Relaxed crystal structures

KPtBi (P21/m), relaxed in r2SCAN:
{"group": "P2_1/m", "cell": {"a": 6.304, "b": 4.649, "c": 12.339, "beta": 93.96}, "sites": [["K", "2e", 0.0873, 0.25, 0.377], ["K", "2e", 0.6134, 0.25, 0.1212], ["Pt", "2e", 0.0874, 0.25, 0.0481], ["Pt", "2e", 0.5799, 0.25, 0.4536], ["Bi", "2e", 0.4084, 0.25, 0.6551], ["Bi", "2e", 0.873, 0.25, 0.8414]]}

Lu3Mg3Pt4Bi5 (I-4m2), relaxed in r2SCAN:
{"group": "I-4m2", "cell": {"a": 4.655, "c": 34.299}, "sites": [["Mg", "2a", 0, 0, 0], ["Mg", "4f", 0, 0.5, 0.566], ["Lu", "4f", 0, 0.5, 0.1516], ["Lu", "2d", 0, 0.5, 0.75], ["Pt", "4e", 0, 0, 0.2013], ["Pt", "4e", 0, 0, 0.395], ["Bi", "4f", 0, 0.5, 0.0529], ["Bi", "4f", 0, 0.5, 0.6539], ["Bi", "2c", 0, 0.5, 0.25]]}

Li3Mg2Pt3CdBi3 (I-4m2), relaxed in r2SCAN:
{"group": "I-4m2", "cell": {"a": 4.694, "c": 20.341}, "sites": [["Li", "2b", 0, 0, 0.5], ["Li", "4e", 0, 0, 0.1686], ["Mg", "4f", 0, 0.5, 0.5828], ["Cd", "2c", 0, 0.5, 0.25], ["Pt", "2a", 0, 0, 0], ["Pt", "4e", 0, 0, 0.339], ["Bi", "4f", 0, 0.5, 0.0813], ["Bi", "2d", 0, 0.5, 0.75]]}

LiLu4MgPt4Bi5 (P3m1), relaxed in r2SCAN:
{"group": "P3m1", "cell": {"a": 4.667, "c": 19.613}, "sites": [["Bi", "1a", 0, 0, 0], ["Lu", "1c", "2/3", "1/3", 0.0948], ["Pt", "1a", 0, 0, 0.1492], ["Bi", "1b", "1/3", "2/3", 0.1951], ["Lu", "1a", 0, 0, 0.2934], ["Pt", "1b", "1/3", "2/3", 0.3413], ["Bi", "1c", "2/3", "1/3", 0.3909], ["Lu", "1b", "1/3", "2/3", 0.4885], ["Pt", "1c", "2/3", "1/3", 0.5369], ["Bi", "1a", 0, 0, 0.5849], ["Lu", "1c", "2/3", "1/3", 0.6851], ["Pt", "1a", 0, 0, 0.7262], ["Bi", "1b", "1/3", "2/3", 0.7869], ["Li", "1a", 0, 0, 0.8533], ["Mg", "1b", "1/3", "2/3", 0.9409]]}

PtTl2 (Fm-3m), relaxed in r2SCAN:
{"group": "Fm-3m", "cell": {"a": 6.656}, "sites": [["Pt", "4a", 0, 0, 0], ["Tl", "8c", 0.25, 0.25, 0.25]]}
